Relaxed structures from a DFT study of a regular Ga-O bond near the interface of amorphous HfO2 on amorphous InGaZnO4

They can include metastable forms and reference structures, such as a clean host or a free molecule. Learned potentials proposed many of the starting structures, and made any amorphous part.

A reaction's end (FGa20HHf40In20O160Zn20), relaxed in r2SCAN:
262
Lattice="11 0 0 0 11 0 0 0 26.3517" pbc="T T T"
O 7.911 1.048 0.082
O 6.055 8.392 0.141
In 1.723 9.306 0.257
O 4.373 5.7 0.444
O 5.195 0.086 0.488
Ga 0.861 4.337 0.716
O 3.439 8.258 0.684
O 10.353 5.58 0.84
In 9.576 2.131 0.92
Zn 5.231 2.028 1.02
O 0.196 7.94 1.15
Zn 6.937 7.465 1.634
O 7.628 9.785 1.554
O 7.158 5.41 1.708
In 4.852 9.563 1.841
In 1.878 1.049 1.888
In 9.681 9.519 1.89
O 0.733 10.282 1.875
O 0.72 2.831 1.971
O 1.811 5.358 2.022
Zn 7.27 0.605 2.095
O 3.639 2.179 2.208
Ga 8.992 5.507 2.192
In 3.631 6.58 2.207
O 8.743 7.433 2.341
O 6.6 2.416 2.397
Ga 0.653 6.787 2.53
O 9.213 3.669 2.616
O 9.248 0.869 2.685
O 5.321 7.738 2.833
O 3.207 10.486 2.805
Zn 2.955 3.785 2.957
Zn 6.183 4.204 2.967
O 2.001 7.837 3.162
O 5.831 10.859 3.418
O 4.496 4.894 3.514
O 10.433 5.931 3.648
Ga 1.655 9.648 3.561
Zn 4.239 0.976 3.72
In 0.076 3.842 3.771
Zn 8.164 2.465 3.875
O 10.26 9.264 3.961
O 1.197 0.651 4.085
In 10.171 0.352 4.602
O 1.947 3.976 4.625
O 7.572 5.977 4.632
In 9.045 7.579 4.562
In 5.708 7.132 4.811
Ga 6.787 10.359 4.882
O 3.604 6.745 5.041
O 7.208 8.623 5.025
O 6.771 3.256 5.054
O 10.102 2.675 5.169
O 8.144 0.639 5.255
O 3.733 1.803 5.404
O 2.143 9.518 5.386
In 3.569 4.732 5.671
Ga 7.196 4.777 5.983
In 2.01 0.634 6.072
Zn 5.445 2.133 6.099
Ga 2.925 8.036 6.101
O 5.901 0.075 6.35
O 5.528 5.491 6.421
O 9.803 7.533 6.547
O 10.948 10.749 6.503
O 4.677 8.439 6.755
Zn 0.263 8.827 6.837
Ga 10.59 3.118 6.897
Ga 7.766 0.984 7.091
O 1.713 7.514 7.351
O 0.979 1.978 7.491
O 0.008 4.82 7.456
O 8.277 4.899 7.474
Ga 4.782 10.128 7.486
O 6.521 2.249 7.714
O 3.101 4.424 7.748
Ga 9.677 6.126 7.683
O 9.211 2.191 7.767
Zn 5.391 6.91 7.781
O 3.063 10.749 7.754
Zn 1.663 5.744 8.124
O 8.467 10.628 8.109
In 10.428 0.477 8.461
Zn 2.21 2.798 8.681
O 7.064 7.287 8.672
O 0.492 9.571 8.844
In 7.86 3.434 9.006
O 5.704 10.385 9.036
In 7.497 9.197 9.216
Ga 2.282 9.999 9.301
Zn 5.58 1.332 9.409
O 4.055 2.562 9.358
O 4.425 6.306 9.351
O 10.142 6.734 9.449
Ga 4.35 4.418 9.495
O 3.632 8.881 9.895
O 6.199 4.458 10.085
O 1.943 5.809 10.079
Ga 10.774 8.436 10.135
O 7.202 1.914 10.334
O 10.066 1.016 10.419
O 2.087 0.303 10.505
O 1.473 2.878 10.529
O 9.063 3.971 10.646
In 6.272 6.63 10.559
Ga 3.048 7.231 10.579
O 9.136 9.157 10.632
Ga 9.607 5.69 10.912
O 1.324 8.174 11.102
O 6.421 8.812 11.101
Ga 4.845 9.887 11.053
O 5.008 0.711 11.282
Ga 1.638 4.486 11.335
In 8.337 0.552 11.374
In 3.261 1.842 11.352
O 3.628 4.181 11.423
Zn 0.557 0.644 11.605
O 8.105 6.481 11.608
Zn 6.617 3.208 11.763
O 4.465 6.844 11.907
O 10.986 5.06 12.093
O 0.04 10.014 12.547
In 9.655 3.268 12.621
In 8.409 8.444 12.56
O 4.064 9.463 12.699
Ga 4.312 5.226 12.771
O 7.884 2.109 12.935
Ga 0.939 8.449 12.953
O 10.982 1.805 13.147
O 8.046 10.511 13.118
O 5.936 4.395 13.159
O 2.778 1.233 13.325
F 1.981 3.841 13.286
O 10.246 7.568 13.337
O 1.822 6.767 13.394
Zn 5.317 8.265 13.408
Zn 7.335 5.802 13.696
O 7.011 7.658 13.84
O 9.03 4.862 13.861
Zn 10.109 10.61 14.036
Zn 3.235 10.457 14.069
Hf 0.053 5.858 14.152
Hf 1.505 2.135 14.552
O 4.054 5.595 14.565
Hf 7.429 0.99 14.704
O 1.803 8.957 14.662
O 0.063 3.8 14.899
O 5.8 2.266 15.183
Hf 2.879 7.254 15.172
O 0.516 0.203 15.276
O 4.621 8.285 15.297
Hf 5.175 4.152 15.482
O 8.89 10.891 15.547
O 8.636 2.432 15.655
O 6.959 5.192 15.704
O 1.518 5.843 15.742
O 6.033 10.817 15.732
O 3.317 2.976 15.837
H 0.207 3.942 15.87
O 10.016 6.128 15.939
Hf 8.838 4.465 16.02
O 3.179 10.95 15.96
O 0.932 2.115 16.53
Hf 4.599 1.23 16.569
Hf 10.081 1.199 16.595
Hf 5.827 8.993 16.738
Hf 1.313 9.83 16.696
O 7.513 8.035 16.913
O 2.38 7.961 17.093
O 10.788 8.324 17.125
O 5.242 4.296 17.446
O 10.944 4.263 17.441
Hf 0.539 6.449 17.409
Hf 1.969 3.349 17.711
O 10.566 10.691 17.834
O 8.271 4.648 17.912
O 5.062 7.414 17.895
O 5.944 1.485 18.077
Hf 6.689 6.094 18.137
Hf 9.022 8.757 18.139
O 9.414 1.991 18.319
O 3.518 2.104 18.28
O 2.27 10.351 18.346
O 5.092 9.958 18.447
O 2.088 5.265 18.543
O 7.991 10.425 18.578
Hf 3.517 8.541 18.997
O 1.156 2.322 19.184
Hf 5.283 3.191 19.222
Hf 9.922 3.811 19.218
O 10.562 6.089 19.24
O 8.094 7.194 19.192
Hf 9.682 0.441 19.678
O 5.842 5.298 19.726
O 1.625 7.84 19.677
Hf 6.351 0.24 19.764
Hf 2.604 0.844 19.786
O 9.969 8.972 19.96
O 6.894 2.509 20.222
O 4.617 1.271 20.42
O 8.633 4.753 20.431
Hf 1.383 5.854 20.38
O 0.522 0.175 20.63
O 4.242 7.587 20.626
O 3.04 9.93 20.622
O 9.7 2.257 20.758
O 4.144 3.808 20.786
O 0.365 4.188 20.821
Hf 9.24 6.632 20.872
O 8.127 0.172 20.961
Hf 0.747 9.141 21.07
O 6.013 9.876 21.424
O 2.342 1.938 21.546
Hf 4.687 5.711 21.575
O 0.137 7.042 21.723
Hf 0.432 2.324 21.825
Hf 7.667 3.549 21.769
O 7.958 7.79 21.885
O 2.556 5.938 21.986
O 6.523 5.18 22.269
Hf 4.201 9.206 22.257
Hf 4.19 2.333 22.367
Hf 7.915 9.746 22.41
O 2.083 8.687 22.6
O 10.089 9.54 22.576
O 8.933 5.503 22.8
O 4.09 0.203 22.864
O 6.237 2.443 22.905
O 5.099 7.356 23.067
O 4.169 4.285 23.218
O 8.803 2.825 23.296
O 0.572 0.839 23.44
O 0.465 3.418 23.523
Hf 1.548 6.958 23.452
Hf 7.246 6.684 23.55
O 8.52 0.08 24.033
O 7.229 8.744 24.121
O 3.308 2.112 24.342
Hf 9.709 4.408 24.359
Hf 10.415 10.426 24.38
O 3.983 9.24 24.512
O 6.14 0.309 24.598
Hf 7.362 1.976 24.587
O 0.101 6.025 24.573
O 2.958 6.341 24.706
Hf 4.145 0.217 24.892
O 5.902 5.836 24.903
O 0.622 8.627 24.899
Hf 1.21 2.058 24.977
Hf 3.996 4.333 25.186
O 8.522 6.354 25.194
Hf 4.594 7.408 25.328
O 8.221 3.627 25.593
O 5.565 3.082 25.772
Hf 7.281 10.01 25.805
O 10.826 0.785 25.934
O 10.742 3.312 25.915
Hf 10.165 7.272 25.854
O 9.303 9.236 25.92
O 2.248 3.697 26.013
O 2.391 0.356 26.121
Zn 6.797 4.77 26.277

A reaction's end (FGa20HHf40In20O160Zn20), relaxed in HSE06:
262
Lattice="11 0 0 0 11 0 0 0 26.3517" pbc="T T T"
O 7.943 1.133 0.063
O 6.022 8.505 0.13
In 1.656 9.42 0.281
O 4.305 5.834 0.362
O 5.12 0.193 0.498
Ga 0.811 4.349 0.732
O 3.391 8.402 0.653
O 10.352 5.638 0.814
Zn 5.131 2.104 1.048
In 9.642 2.08 0.975
O 0.137 8.007 1.184
O 7.73 9.855 1.482
O 7.196 5.513 1.571
Zn 6.887 7.535 1.618
In 4.81 9.674 1.849
Zn 7.258 0.667 2.044
In 1.913 1.109 2.016
O 0.651 2.808 1.964
O 1.787 5.401 1.987
In 9.682 9.466 1.983
O 0.734 10.341 1.965
In 3.582 6.687 2.098
Ga 8.995 5.582 2.172
O 3.614 2.277 2.334
O 6.573 2.52 2.339
O 8.678 7.48 2.395
Ga 0.645 6.814 2.55
O 9.224 3.748 2.569
Zn 6.158 4.321 2.717
O 9.159 1.005 2.836
O 5.249 7.83 2.798
O 3.238 10.59 2.932
Zn 2.999 3.95 3.041
O 2.009 7.879 3.132
O 4.575 5.113 3.324
O 5.91 10.937 3.321
O 10.405 5.963 3.627
Ga 1.714 9.685 3.613
Zn 8.131 2.574 3.747
In 0.018 3.854 3.798
Zn 4.322 1.101 3.879
O 10.084 9.299 4.043
O 1.171 0.624 4.209
O 1.864 4.064 4.599
O 7.511 5.903 4.576
In 8.876 7.595 4.607
In 10.082 0.352 4.718
In 5.537 6.908 4.693
Ga 6.631 10.28 4.885
O 6.978 8.516 5.031
O 6.96 3.11 5.14
O 3.48 6.5 5.143
O 10.109 2.651 5.229
O 3.871 2.338 5.449
O 2.065 9.406 5.424
O 8.068 0.314 5.552
In 3.514 4.466 5.834
O 5.241 0.025 5.858
Ga 7.211 4.706 5.951
Zn 5.623 2.031 6.123
Ga 2.827 7.872 6.11
In 1.882 0.501 6.185
O 5.524 5.348 6.401
O 9.686 7.492 6.555
O 10.885 10.781 6.626
O 4.565 8.285 6.756
Ga 10.622 3.099 6.942
Zn 0.132 8.807 6.88
Ga 8.061 0.881 7.305
Ga 4.692 10.025 7.302
O 1.607 7.482 7.38
O 1.042 1.996 7.514
O 8.257 4.798 7.476
O 10.975 4.811 7.494
Ga 9.596 6.082 7.699
Zn 5.503 6.846 7.696
O 6.658 2.021 7.752
O 3.006 10.633 7.76
O 3.062 4.446 7.906
O 9.364 2.161 7.96
Zn 1.594 5.756 8.208
O 5.948 10.361 8.539
O 8.714 10.689 8.511
O 7.185 7.222 8.617
Zn 2.26 2.802 8.713
In 10.68 0.555 8.826
O 0.391 9.417 8.828
In 7.822 3.337 9.033
In 7.554 9.149 9.168
Zn 5.576 1.157 9.342
O 4.549 6.26 9.295
Ga 2.184 9.839 9.274
O 4.106 2.52 9.399
Ga 4.418 4.369 9.53
O 10.089 6.659 9.472
O 3.571 8.835 9.94
O 1.612 0.372 10.072
O 6.26 4.425 10.083
O 1.906 5.972 10.163
Ga 10.711 8.34 10.165
O 7.106 1.807 10.434
In 6.438 6.604 10.517
Ga 3.301 7.092 10.491
O 1.55 2.937 10.581
O 8.982 3.897 10.681
O 9.111 9.092 10.736
O 10.047 1.102 10.845
Ga 9.607 5.598 10.93
O 6.426 8.795 10.931
O 4.724 0.417 10.962
Ga 4.818 9.646 11.148
In 3.114 1.633 11.225
O 1.208 8.4 11.207
O 3.663 4.372 11.375
Ga 1.754 4.553 11.382
In 8.219 0.422 11.469
O 8.168 6.417 11.699
Zn 0.558 0.241 11.799
Zn 6.802 3.194 11.823
O 4.684 6.853 11.829
O 0.012 4.958 11.978
In 9.887 2.966 12.388
Ga 4.554 5.254 12.69
O 2.236 0.489 12.837
In 8.698 8.533 12.767
O 4.292 9.279 12.842
O 10.653 9.79 12.868
O 8.033 2.048 13
Ga 0.871 8.336 13.037
F 3.783 2.448 13.216
O 6.133 4.432 13.162
O 7.787 10.464 13.229
O 10.339 7.265 13.34
O 0.123 1.737 13.429
O 1.907 6.748 13.437
O 1.747 4.008 13.516
Zn 7.708 5.732 13.634
Zn 5.627 8.282 13.635
O 9.39 4.524 13.925
O 7.292 7.605 13.922
H 2.486 4.424 13.988
Zn 3.199 10.191 14.027
Hf 0.197 5.599 14.077
Zn 10.465 0.012 14.237
Hf 2.075 1.883 14.402
O 4.142 5.591 14.477
Hf 7.621 0.959 14.783
O 1.763 8.885 14.761
Hf 2.906 7.164 15.212
O 6.053 2.344 15.274
O 3.377 0.523 15.382
Hf 5.378 4.222 15.405
O 4.604 8.322 15.405
O 9.151 0.034 15.627
O 0.827 0.22 15.633
O 7.134 5.21 15.608
O 8.889 2.459 15.729
O 0.877 2.69 15.83
O 3.515 3.1 15.82
O 1.651 5.592 15.773
O 10.173 5.996 15.836
O 6.138 10.852 15.844
Hf 8.934 4.418 16.104
Hf 4.772 1.381 16.527
Hf 10.421 1.421 16.724
Hf 5.847 9.043 16.835
Hf 1.085 9.604 16.811
O 7.468 7.968 16.968
O 2.255 7.778 17.102
O 10.655 8.154 17.169
Hf 1.972 3.41 17.36
O 5.388 4.389 17.398
Hf 0.517 6.303 17.372
O 10.8 4.156 17.473
O 5.022 7.441 17.931
O 10.52 10.594 17.872
O 8.23 4.663 17.959
O 5.985 1.545 18.132
O 2.399 10.271 18.122
O 3.531 2.264 18.216
Hf 6.662 6.097 18.157
Hf 8.96 8.713 18.195
O 9.315 1.927 18.344
O 1.071 1.91 18.384
O 2.036 5.172 18.491
O 5.08 9.978 18.496
O 7.9 10.351 18.609
Hf 3.5 8.513 18.994
Hf 5.246 3.259 19.212
Hf 9.821 3.763 19.246
O 10.554 6.053 19.245
O 8.061 7.173 19.243
Hf 9.635 0.397 19.647
Hf 2.558 0.835 19.599
O 1.624 7.816 19.672
Hf 6.308 0.279 19.779
O 5.791 5.339 19.75
O 9.935 8.905 19.994
O 6.832 2.59 20.271
Hf 1.345 5.784 20.334
O 4.552 1.305 20.356
O 0.532 0.152 20.519
O 8.638 4.757 20.494
O 2.975 9.966 20.538
O 9.763 2.181 20.722
O 0.439 4.022 20.652
O 4.215 7.638 20.652
O 4.117 3.857 20.787
O 8.084 0.199 20.949
Hf 9.226 6.663 20.887
Hf 0.747 9.14 21.032
O 2.262 1.984 21.309
O 5.98 9.92 21.445
Hf 4.63 5.76 21.598
O 0.13 7.001 21.701
Hf 7.548 3.645 21.809
Hf 0.392 2.26 21.87
O 2.507 5.948 21.947
O 7.946 7.83 21.892
Hf 4.158 9.267 22.239
Hf 4.111 2.357 22.312
O 6.461 5.271 22.299
Hf 7.883 9.78 22.393
O 2.05 8.719 22.565
O 10.084 9.574 22.552
O 4.055 0.274 22.832
O 8.882 5.548 22.81
O 6.162 2.491 22.933
O 5.038 7.447 23.069
O 8.794 2.838 23.201
O 4.108 4.314 23.204
O 0.599 0.84 23.449
Hf 1.519 6.985 23.411
O 0.432 3.423 23.513
Hf 7.231 6.755 23.566
O 8.508 0.117 24.007
O 7.189 8.803 24.101
O 3.214 2.132 24.28
Hf 9.694 4.427 24.315
Hf 10.405 10.417 24.364
Hf 7.385 1.981 24.531
O 0.08 6.054 24.534
O 3.939 9.337 24.474
O 6.123 0.355 24.62
O 2.936 6.413 24.657
Hf 4.122 0.292 24.886
O 5.867 5.944 24.88
O 0.637 8.667 24.91
Hf 1.188 2.075 25.01
Hf 3.921 4.428 25.168
O 8.518 6.444 25.18
Hf 4.56 7.51 25.294
O 8.125 3.706 25.414
O 5.433 3.199 25.824
Hf 10.172 7.304 25.833
O 9.296 9.238 25.818
Hf 7.312 10.048 25.784
O 10.814 0.763 25.928
O 10.67 3.322 25.922
O 2.189 3.738 25.998
O 2.377 0.448 26.168
Zn 6.757 4.81 26.189

A reaction's end (FGa20HHf40In20O160Zn20), relaxed in HSE06:
262
Lattice="11 0 0 0 11 0 0 0 26.3517" pbc="T T T"
O 7.938 1.076 0.076
O 6.057 8.412 0.14
In 1.713 9.32 0.263
O 4.347 5.731 0.431
O 5.202 0.096 0.497
Ga 0.843 4.326 0.716
O 3.43 8.283 0.673
O 10.358 5.586 0.826
In 9.616 2.087 0.943
Zn 5.219 2.035 1.033
O 0.175 7.945 1.151
O 7.671 9.798 1.527
Zn 6.922 7.438 1.616
O 7.161 5.394 1.689
In 4.856 9.563 1.825
In 1.88 1.04 1.898
In 9.685 9.475 1.901
O 0.729 10.276 1.884
O 0.716 2.816 1.97
O 1.803 5.355 2.009
Zn 7.273 0.604 2.087
O 3.621 2.175 2.222
Ga 8.993 5.497 2.172
In 3.615 6.591 2.186
O 8.724 7.413 2.345
O 6.579 2.406 2.423
Ga 0.645 6.778 2.518
O 9.224 3.671 2.605
O 9.238 0.895 2.715
O 5.306 7.736 2.812
O 3.215 10.481 2.786
Zn 2.962 3.796 2.957
Zn 6.183 4.206 2.967
O 1.994 7.832 3.136
O 5.843 10.832 3.413
O 4.494 4.919 3.505
O 10.432 5.921 3.633
Ga 1.688 9.645 3.552
Zn 4.251 0.961 3.714
In 0.073 3.84 3.769
Zn 8.174 2.463 3.871
O 10.199 9.249 3.963
O 1.189 0.621 4.087
In 10.168 0.323 4.604
O 1.944 3.987 4.614
O 7.552 5.956 4.631
In 9.013 7.558 4.56
In 5.693 7.104 4.779
Ga 6.787 10.336 4.884
O 3.602 6.766 5.04
O 7.175 8.592 5.016
O 6.781 3.238 5.07
O 10.114 2.67 5.163
O 8.151 0.598 5.272
O 3.736 1.748 5.409
O 2.16 9.515 5.368
In 3.533 4.774 5.67
Ga 7.176 4.766 5.988
In 2.009 0.611 6.068
Zn 5.45 2.109 6.099
Ga 2.927 8.047 6.112
O 5.905 0.051 6.351
O 5.51 5.492 6.402
O 9.78 7.494 6.535
O 10.947 10.724 6.501
O 4.66 8.433 6.781
Zn 0.234 8.797 6.836
Ga 10.59 3.09 6.895
Ga 7.764 0.959 7.094
O 1.692 7.497 7.32
O 0.979 1.954 7.481
O 10.986 4.794 7.458
O 8.248 4.884 7.487
Ga 4.781 10.12 7.49
O 6.529 2.222 7.721
O 3.079 4.434 7.721
Ga 9.659 6.097 7.681
O 3.057 10.727 7.749
O 9.211 2.171 7.769
Zn 5.392 6.899 7.779
Zn 1.643 5.739 8.126
O 8.464 10.606 8.113
In 10.418 0.448 8.45
Zn 2.212 2.807 8.656
O 7.048 7.3 8.687
O 0.487 9.55 8.844
In 7.859 3.41 9.011
O 5.704 10.378 9.033
In 7.491 9.198 9.232
Ga 2.272 9.997 9.297
Zn 5.573 1.33 9.415
O 4.054 2.583 9.354
O 4.428 6.295 9.357
O 10.132 6.702 9.447
Ga 4.354 4.421 9.534
O 3.612 8.883 9.911
O 6.207 4.463 10.094
O 1.95 5.81 10.081
Ga 10.77 8.407 10.126
O 7.191 1.913 10.347
O 10.051 0.977 10.401
O 2.063 0.311 10.484
O 1.485 2.892 10.512
In 6.27 6.637 10.558
Ga 3.049 7.229 10.586
O 9.137 9.118 10.625
O 9.034 3.957 10.676
Ga 9.585 5.676 10.916
O 1.31 8.159 11.105
O 6.414 8.815 11.099
Ga 4.837 9.883 11.054
O 4.968 0.706 11.26
In 3.238 1.837 11.33
Ga 1.633 4.489 11.33
In 8.339 0.591 11.393
O 3.628 4.188 11.433
Zn 0.538 0.63 11.596
O 8.093 6.48 11.606
Zn 6.639 3.248 11.765
O 4.465 6.841 11.905
O 10.978 5.06 12.089
In 8.412 8.45 12.544
O 0.042 10.012 12.558
In 9.652 3.285 12.655
O 4.078 9.472 12.707
Ga 4.312 5.233 12.778
O 7.887 2.125 12.944
Ga 0.929 8.447 12.951
O 10.972 1.816 13.137
O 8.058 10.524 13.107
O 5.933 4.413 13.176
O 2.763 1.238 13.305
F 1.981 3.835 13.271
O 10.238 7.577 13.335
O 1.812 6.775 13.402
Zn 5.328 8.279 13.421
Zn 7.334 5.822 13.719
O 7.03 7.682 13.832
O 9.032 4.876 13.872
Zn 10.112 10.609 14.044
Zn 3.222 10.465 14.063
Hf 0.041 5.873 14.153
Hf 1.498 2.139 14.533
O 4.045 5.595 14.571
Hf 7.429 1.001 14.711
O 1.797 8.961 14.664
O 0.074 3.814 14.883
O 5.806 2.273 15.202
Hf 2.872 7.261 15.175
O 0.517 0.215 15.277
O 4.622 8.279 15.303
Hf 5.178 4.161 15.49
O 8.888 10.911 15.547
O 8.645 2.445 15.65
O 6.96 5.198 15.708
O 1.508 5.859 15.742
O 6.032 10.825 15.733
O 3.331 2.978 15.845
H 0.208 3.944 15.852
O 10.013 6.134 15.94
Hf 8.836 4.474 16.033
O 3.178 10.962 15.957
O 0.931 2.139 16.509
Hf 4.598 1.235 16.576
Hf 10.087 1.21 16.591
Hf 5.824 8.998 16.742
Hf 1.318 9.836 16.698
O 7.505 8.036 16.933
O 2.378 7.971 17.092
O 10.786 8.326 17.134
O 10.933 4.264 17.435
Hf 0.53 6.448 17.406
O 5.251 4.312 17.453
Hf 1.97 3.353 17.7
O 10.581 10.701 17.82
O 8.268 4.66 17.916
O 5.065 7.426 17.902
O 5.942 1.495 18.085
Hf 6.689 6.102 18.15
Hf 9.022 8.758 18.145
O 9.415 1.985 18.314
O 3.521 2.12 18.282
O 2.281 10.352 18.347
O 5.093 9.966 18.44
O 2.074 5.266 18.536
O 7.995 10.427 18.575
Hf 3.518 8.552 19.003
O 1.161 2.325 19.167
Hf 5.284 3.197 19.226
Hf 9.933 3.793 19.219
O 10.562 6.092 19.246
O 8.108 7.2 19.205
Hf 9.695 0.425 19.673
O 5.842 5.305 19.734
O 1.631 7.842 19.679
Hf 6.356 0.252 19.764
Hf 2.605 0.852 19.786
O 9.981 9.038 19.948
O 6.887 2.515 20.234
O 4.616 1.279 20.419
O 8.64 4.735 20.426
Hf 1.376 5.857 20.373
O 0.545 0.184 20.63
O 4.24 7.598 20.632
O 3.043 9.936 20.622
O 9.729 2.239 20.737
O 4.156 3.815 20.793
O 0.364 4.186 20.819
Hf 9.238 6.606 20.879
O 8.131 0.173 20.953
Hf 0.757 9.15 21.063
O 6.022 9.882 21.421
O 2.345 1.951 21.541
Hf 4.68 5.72 21.582
O 0.135 7.049 21.711
Hf 0.433 2.318 21.828
Hf 7.651 3.57 21.776
O 7.979 7.79 21.891
O 2.549 5.942 21.977
O 6.516 5.199 22.273
Hf 4.209 9.217 22.254
Hf 4.191 2.338 22.37
Hf 7.925 9.745 22.398
O 2.085 8.693 22.595
O 10.099 9.547 22.575
O 8.918 5.491 22.79
O 4.106 0.216 22.87
O 6.241 2.461 22.919
O 5.099 7.37 23.065
O 4.163 4.288 23.22
O 8.823 2.816 23.258
O 0.574 0.844 23.443
Hf 1.551 6.965 23.439
O 0.464 3.412 23.529
Hf 7.241 6.697 23.552
O 8.525 0.082 24.027
O 7.228 8.76 24.109
O 3.299 2.11 24.343
Hf 9.712 4.405 24.34
Hf 10.422 10.423 24.377
O 3.993 9.257 24.501
O 6.148 0.327 24.615
Hf 7.395 1.969 24.564
O 0.1 6.03 24.551
O 2.959 6.359 24.693
Hf 4.153 0.227 24.896
O 5.897 5.867 24.908
O 0.635 8.634 24.906
Hf 1.21 2.06 24.978
Hf 3.974 4.354 25.184
O 8.533 6.379 25.174
Hf 4.588 7.428 25.325
O 8.185 3.658 25.508
O 5.52 3.118 25.806
Hf 10.172 7.275 25.836
Hf 7.298 10.018 25.797
O 10.843 0.772 25.935
O 10.712 3.298 25.922
O 9.312 9.232 25.891
O 2.224 3.708 26.001
O 2.398 0.355 26.133
Zn 6.775 4.754 26.262
